Relaxed structures from a DFT study of an O vacancy near the interface of amorphous HfO2 on amorphous InGa3Zn2O8

They can include metastable forms and reference structures, such as a clean host or a free molecule. Learned potentials proposed many of the starting structures, and made any amorphous part.

A periodic cell (Ga60Hf80In20O319Zn40), relaxed in HSE06:
519
Lattice="11 11 0 -11 11 0 0 0 25.96" pbc="T T T"
O -4.725 8.388 0.009
O 6.261 8.396 0.006
Ga 0.855 4.852 0.181
Ga 0.855 15.849 0.163
O 0.632 1.341 0.393
O 0.636 12.35 0.4
Ga -9.205 9.363 0.564
Ga 1.796 9.36 0.564
O 4.49 5.75 0.735
O -6.713 10.988 0.664
O 4.3 10.988 0.665
O 4.508 16.748 0.727
O 0.526 8.05 0.813
O 0.469 19.104 0.849
O -0.747 5.841 0.945
O -7.569 8.46 0.903
O 3.432 8.461 0.92
O -0.732 16.847 0.927
Zn -6.246 12.894 0.991
Zn 4.758 12.891 0.997
In -1.258 2.429 1.105
In -1.248 13.44 1.106
O -3.303 9.976 1.297
O 7.702 9.96 1.294
O 1.818 16.514 1.645
O 1.812 5.508 1.673
O -3.821 5.852 1.708
Zn 7.282 11.835 1.712
Zn -3.72 11.861 1.694
O -3.832 16.853 1.698
Zn -3.926 7.966 1.782
Zn 7.06 7.969 1.779
In -1.236 9.825 1.838
In 9.775 9.793 1.824
O 0.999 10.365 1.938
O -9.957 10.376 1.955
Ga -6.508 9.775 2.095
Ga 4.493 9.774 2.098
Ga -9.602 12.289 2.145
O -4.792 13.625 2.135
O 6.212 13.61 2.148
Zn -5.316 15.589 2.077
Zn 5.704 15.571 2.088
Ga 1.397 12.288 2.153
O -7.854 13.026 2.193
O 3.143 13.03 2.183
Ga 0.49 6.771 2.261
O -1.979 7.801 2.341
Ga 0.505 17.77 2.253
O -2.002 18.778 2.344
O 0.583 3.018 2.403
O 0.583 14.025 2.406
In 3.46 17.763 2.437
Ga -2.112 5.594 2.533
In 3.442 6.777 2.469
O 9.348 11.84 2.469
O -1.668 11.868 2.483
O -2.101 14.737 2.537
Ga -2.118 16.624 2.523
O -2.11 3.711 2.554
Zn 2.611 3.845 2.706
Zn 2.606 14.844 2.705
O -5.788 8.079 2.853
O 5.21 8.077 2.865
O 5.761 11.04 3.01
O -5.233 11.053 2.987
O 1.719 18.844 3.134
O 1.683 7.854 3.155
O 4.209 4.921 3.374
O 3.304 10.175 3.442
O 4.22 15.919 3.367
O -0.419 5.78 3.545
O -7.665 10.162 3.478
O -0.421 16.802 3.534
Zn 7.545 13.849 3.629
Zn -3.451 13.883 3.601
Ga -9.498 9.646 3.729
Ga 1.476 9.661 3.726
Zn -6.955 12.005 3.708
Zn 4.032 12.002 3.711
Ga 0.155 4.06 3.894
Ga 0.145 15.077 3.889
O -0.71 9.642 3.985
O -0.706 20.623 3.97
O -9.843 11.746 4.094
O 1.167 11.742 4.086
O -2.822 6.054 4.289
O -2.824 17.048 4.29
In -1.961 7.96 4.488
Ga -4.257 10.647 4.468
Ga 6.699 10.648 4.522
In -0.908 11.799 4.516
In 10.069 11.772 4.499
O 1.874 15.335 4.546
In -1.958 18.951 4.491
O 1.885 4.262 4.578
Ga -5.575 7.876 4.705
Ga 5.454 7.876 4.713
O -3.918 8.88 4.676
O 7.101 8.887 4.688
O 3.436 6.91 4.884
O 8.002 11.981 4.924
O 3.48 17.921 4.88
O -0.763 2.95 5.036
O -2.971 11.945 4.952
O -0.772 13.969 5.03
O -4.401 14.555 5.079
O 6.593 14.57 5.094
Ga 3.439 5.075 5.164
Ga 3.442 16.075 5.153
O -7.316 12.939 5.291
O 3.646 12.972 5.263
Ga -3.791 5.197 5.547
Ga -3.785 16.18 5.544
O 1.633 9.371 5.6
O 1.6 20.3 5.587
O -5.102 6.447 5.72
O 5.886 6.414 5.706
O -5.131 11.231 5.979
In -9.104 12.242 6.016
Ga 2.8 8.095 6.128
O 5.868 11.234 6.051
In 1.972 12.073 6.065
Zn 5.03 13.905 6.144
Ga 2.76 19.036 6.13
Zn -5.934 13.905 6.159
O -6.432 8.704 6.339
O 4.605 8.695 6.294
O -1.26 7.891 6.441
O -1.279 18.881 6.454
O -0.263 0.296 6.561
O -0.204 11.293 6.565
Zn 0.025 9.3 6.702
Ga 7.427 12.164 6.737
Zn 0.005 20.304 6.692
Ga -0.566 3.393 6.798
O 4.06 4.522 6.828
Ga -3.555 12.094 6.762
Ga -0.511 14.362 6.797
O 4.051 15.548 6.827
Ga -6.268 10.387 7.113
O -3.02 16.142 7.243
O 1.014 2.594 7.329
O -0.455 5.136 7.285
O -3.049 5.196 7.262
O 1.075 13.552 7.295
O -0.423 16.106 7.305
Zn 5.646 7.245 7.393
Zn -5.333 7.26 7.409
Ga 5.022 10.232 7.397
O 3.18 10.927 7.443
O -7.986 11.005 7.39
O -1.946 2.338 7.565
Ga -1.876 6.617 7.611
O -4.676 13.32 7.569
O -1.893 13.317 7.576
O 6.299 13.376 7.564
Ga -1.853 17.565 7.606
O 2.065 7.459 7.7
O 2.048 18.434 7.711
O -2.7 10.763 7.798
O 8.207 10.822 7.835
Zn 0.936 5.918 8.233
O 7.418 7.556 8.241
O -3.589 7.655 8.225
Ga -1.085 11.643 8.195
Ga 9.865 11.649 8.193
Zn 0.939 16.898 8.288
O -5.231 10.394 8.613
In -3.318 3.64 8.682
O 0.455 9.803 8.673
In -3.298 14.598 8.671
O 0.407 20.802 8.663
Ga 4.214 4.665 8.752
Ga 7.395 9.364 8.758
Ga 4.191 15.724 8.75
O -6.454 6.697 8.883
O 4.545 6.651 8.879
Ga -3.549 9.419 8.854
Ga -8.809 10.349 8.906
Ga 2.261 10.341 8.912
Zn 1.774 2.657 9.019
Zn 1.752 13.657 9.012
Zn 5.389 12.727 9.145
O -7.236 13.88 9.149
O -0.794 6.896 9.197
Zn -5.527 12.553 9.182
O 3.747 13.931 9.163
O -0.79 17.876 9.207
Ga 2.849 7.379 9.442
Ga 2.85 18.415 9.449
O -4.985 15.629 9.542
O 5.995 15.666 9.534
O 2.363 5.466 9.575
O -7.551 9.197 9.595
O 2.391 16.483 9.606
O 3.468 9.152 9.668
Ga -0.259 8.69 10.004
O -9.061 11.785 9.98
O 1.95 11.783 9.975
O -1.094 11.99 10.028
O 9.87 12.003 10.021
Ga -0.292 19.682 9.997
O -2.036 9.317 10.12
O 8.925 9.304 10.061
O -3.818 13.061 10.095
O 7.116 13.106 10.107
In 6.328 6.635 10.153
In -4.678 6.657 10.187
O -2.132 4.169 10.436
O 6.387 8.915 10.381
O -2.14 15.168 10.448
O -4.562 8.842 10.478
O 1.335 7.812 10.605
O 4.768 11.64 10.556
O 1.333 18.836 10.597
Ga -1.433 5.874 10.668
Ga -6.124 9.905 10.663
Ga -1.453 16.873 10.683
O 1.131 3.158 10.761
Ga 4.818 9.849 10.793
O -6.176 11.724 10.769
O 1.125 14.163 10.753
Ga -2.686 11.945 11.011
Ga 8.264 11.967 10.984
Zn -10.549 11.441 11.114
Zn 0.475 11.437 11.122
O -2.869 17.879 11.145
O -2.848 6.856 11.159
In -7.692 13.014 11.204
In 3.309 12.985 11.188
Ga 1.845 4.826 11.383
Ga 1.853 15.814 11.407
Ga 7.939 8.844 11.618
Zn -3.747 14.481 11.57
Zn 7.287 14.515 11.593
O 3.537 4.046 11.682
O -0.021 5.328 11.69
Ga -3.032 8.812 11.67
O 3.535 14.999 11.713
O -0.028 16.331 11.694
O 0.061 20.595 11.832
O -5.905 6.668 11.869
O 5.121 6.704 11.86
O 0.102 9.6 11.852
In -0.693 3.14 12.041
In -0.701 14.149 12.04
O -3.29 10.692 12.205
O 7.647 10.711 12.168
O -6.453 9.387 12.378
Ga 4.735 5.082 12.514
Ga 1.137 8.034 12.493
O 4.624 9.431 12.51
O -2.613 13.106 12.499
O 8.389 13.103 12.487
Ga 4.731 16.053 12.526
Ga 1.14 19.04 12.482
O 0.021 1.286 12.816
O 2.114 6.326 12.819
O 0.032 12.295 12.817
O 2.112 17.319 12.811
O -8.147 11.971 12.933
O 2.879 11.958 12.926
O -4.779 15.124 12.973
O 6.226 15.113 12.987
Zn 5.755 8.025 13.236
Zn -5.293 8.064 13.182
O 1.281 3.718 13.349
O 7.645 8.282 13.32
O 1.286 14.724 13.342
O -0.396 7.409 13.415
O -3.387 8.246 13.354
O -0.388 18.416 13.416
Zn -0.591 10.421 13.468
Zn 10.402 10.415 13.46
Zn -7.527 10.228 13.619
Zn 3.444 10.221 13.689
O -1.289 4.201 13.804
O -1.284 15.203 13.812
Hf 0.259 5.52 13.869
Hf 0.258 16.526 13.872
O 2.126 8.624 14.048
O 2.124 19.623 14.034
Hf 1.589 1.942 14.107
Hf -3.564 11.801 14.091
Hf 7.422 11.793 14.083
Hf 1.605 12.951 14.1
O 4.303 5.258 14.358
O 4.3 16.248 14.37
Zn -2.07 7.473 14.526
Zn -2.051 18.517 14.517
Hf 3.183 6.933 14.714
O -2.054 10.684 14.727
O 8.935 10.68 14.71
O -5.245 13.028 14.716
O 5.751 13.017 14.714
Hf 3.189 17.933 14.7
O -6.069 7.944 14.96
O 4.939 7.926 14.985
Hf -5.278 15.017 15.047
O -10.47 10.768 15.059
O 0.546 10.772 15.06
Hf 5.72 15.008 15.053
O -4.86 10.618 15.272
O 6.14 10.613 15.286
O -2.496 13.131 15.333
O 8.492 13.125 15.326
O 1.666 5.689 15.363
O 1.667 16.693 15.362
O -7.694 10.591 15.518
O -7.942 13.459 15.5
O 3.071 13.462 15.497
O -3.685 5.044 15.594
O -0.922 5.939 15.609
O 3.295 10.594 15.571
O -3.686 16.051 15.6
O -0.918 16.948 15.617
O 0.439 2.159 15.773
Hf -1.876 4.087 15.8
O 0.457 13.165 15.762
Hf -1.872 15.098 15.805
Hf -1.031 11.846 16.105
Hf 9.952 11.838 16.103
Hf -6.385 11.987 16.11
Hf 4.624 11.984 16.127
O -3.028 18.918 16.136
O -3.036 7.896 16.151
Hf 1.565 9.45 16.186
Hf -9.412 9.452 16.153
Hf -4.829 8.854 16.429
Hf 6.172 8.854 16.45
O 2.72 7.687 16.603
O 2.726 18.684 16.592
O -0.001 8.092 16.717
O 0.009 19.105 16.715
O -0.046 4.103 17.044
O -5.594 14.937 17.037
O 5.412 14.931 17.041
O -0.041 15.099 17.046
Hf 0.671 6.181 17.077
Hf 0.678 17.19 17.078
Hf 1.836 2.978 17.157
Hf 1.847 13.981 17.154
O -5.51 7.17 17.545
O -0.874 10.372 17.494
O 10.092 10.377 17.502
O 5.495 7.172 17.565
O -5.057 12.192 17.619
O 5.96 12.195 17.626
O -2.555 4.267 17.713
Hf -1.865 8.487 17.745
O -2.555 15.258 17.718
Hf -1.86 19.481 17.746
Hf -4.153 5.605 17.811
Hf -4.156 16.595 17.818
O -1.467 1.828 17.878
O -6.051 9.688 17.927
O -3.508 9.687 17.903
O 4.942 9.698 17.934
O 7.485 9.667 17.925
O -8.843 10.097 17.888
O 2.146 10.075 17.922
O -1.46 12.817 17.882
O -7.505 12.863 17.887
O 3.509 12.862 17.888
O 2.167 4.822 18.007
O 2.174 15.824 18.006
Hf -7.31 8.063 18.438
Hf 3.688 8.067 18.448
O 1.051 1.775 18.567
O 1.069 12.771 18.559
O -2.759 6.837 18.678
O -2.757 17.827 18.672
Hf -5.729 13.819 18.81
Hf 5.283 13.825 18.816
Hf -0.942 3.64 18.899
O -0.247 5.753 18.908
Hf -0.936 14.633 18.9
O -0.243 16.747 18.91
O 1.664 7.506 18.996
O 1.662 18.502 18.986
Hf -4.598 10.921 19.219
Hf 6.408 10.923 19.228
Hf -0.929 11.401 19.254
Hf 10.073 11.418 19.251
Hf -8.334 11.492 19.32
Hf 2.677 11.494 19.323
O -4.909 15.728 19.437
O 6.082 15.747 19.428
O -0.863 8.431 19.546
O -0.865 19.414 19.548
O 3.833 6.423 19.665
O 3.835 17.43 19.665
O -4.093 13.075 19.804
O 6.917 13.085 19.813
Hf 1.776 5.617 19.921
Hf 1.777 16.612 19.92
O -6.382 11.924 19.987
O 4.63 11.926 19.991
O -7.739 9.404 20.088
O 3.268 9.403 20.101
O -2.642 10.793 20.114
O 8.365 10.798 20.117
O -10.225 10.766 20.164
O 0.778 10.782 20.182
O 0.726 3.895 20.323
O -2.142 4.516 20.264
O 0.735 14.885 20.321
O -2.134 15.507 20.273
Hf -1.542 6.495 20.443
O -1.116 13.062 20.445
O -6.815 14.432 20.438
O 4.191 14.432 20.439
Hf -1.543 17.49 20.444
O -1.128 2.074 20.455
Hf 0.967 8.765 20.514
Hf 0.963 19.757 20.511
O -4.863 9.745 20.935
O 6.141 9.744 20.936
O -8.647 12.596 21.136
O 2.372 12.591 21.135
Hf 4.723 5.316 21.191
Hf 4.731 16.317 21.184
O 0.406 6.788 21.267
O -2.943 7.683 21.32
Hf -3.425 14.27 21.276
Hf 7.599 14.265 21.29
O 0.407 17.779 21.268
O -2.943 18.679 21.321
Hf 0.555 2.293 21.538
Hf 0.567 13.27 21.525
O 2.648 5.592 21.747
O 2.655 16.589 21.744
Hf -2.9 9.624 21.806
Hf 8.103 9.623 21.804
Hf -6.633 9.046 21.867
Hf 4.371 9.047 21.877
O -0.738 9.473 21.93
O -0.729 20.464 21.932
O -4.373 4.909 21.982
O -5.716 7.18 22.006
O 5.279 7.179 22.008
Hf -6.802 13.003 22.004
Hf 4.213 13.004 22.008
O -4.381 15.912 21.987
O 2.276 8.436 22.149
O 2.279 19.432 22.141
O -1.875 5.711 22.473
O -6.777 10.962 22.529
O 4.237 10.963 22.534
O -4.791 13.152 22.509
O 6.223 13.151 22.514
O -1.88 16.717 22.488
O -2.306 2.812 22.932
Hf -3.772 6.678 22.943
O -2.316 13.801 22.908
O -6.779 14.967 22.902
O 4.232 14.967 22.902
Hf -3.779 17.684 22.949
O 0.467 3.47 23.136
Hf 1.622 6.766 23.076
O 0.474 14.45 23.122
Hf 1.628 17.763 23.073
O 0.422 0.934 23.24
O 0.427 11.924 23.237
O -3.826 8.711 23.475
O 7.154 8.723 23.462
O -2.335 10.744 23.493
O 8.668 10.743 23.485
Hf -0.347 10.145 23.739
Hf -0.34 21.146 23.738
Hf -1.335 15.345 23.834
Hf -1.347 4.372 23.865
O 0.321 8.203 23.965
O -6.734 8.925 24.014
O 4.256 8.922 24.022
O -7.842 12.708 24.025
O 3.165 12.707 24.024
O 0.341 19.206 23.975
O 3.09 6.359 24.405
Hf -3.909 13.219 24.406
Hf 7.095 13.214 24.416
O 3.094 17.359 24.406
O 0.299 5.79 24.511
O -5.22 5.969 24.461
O 5.773 5.97 24.468
O 0.294 16.786 24.492
Hf -7.08 10.86 24.564
Hf 3.927 10.859 24.568
Hf 1.262 2.178 24.676
O -2.542 6.619 24.728
O -4.922 11.317 24.697
O 6.082 11.316 24.696
Hf 1.269 13.167 24.673
O -2.564 17.676 24.74
Hf 4.129 4.489 24.782
Hf 4.133 15.485 24.781
O -2.989 3.958 25.025
O -9.076 10.3 24.97
O 1.926 10.306 24.975
O -2.986 14.972 24.993
Hf -3.512 9.943 25.136
Hf 7.489 9.938 25.132
Hf -0.817 7.36 25.396
Hf -6.377 7.458 25.355
Hf 4.612 7.456 25.369
O -5.59 14.014 25.403
O 5.411 14.012 25.409
Hf -0.817 18.356 25.385
O -0.339 3.497 25.535
O 2.318 3.825 25.47
O -1.402 9.414 25.506
O -0.339 14.493 25.521
O 2.318 14.823 25.455
O -1.403 20.418 25.491
Zn -3.795 5.509 25.801
Zn -3.786 16.513 25.793
O -2.789 12.342 25.892
O 8.209 12.327 25.9
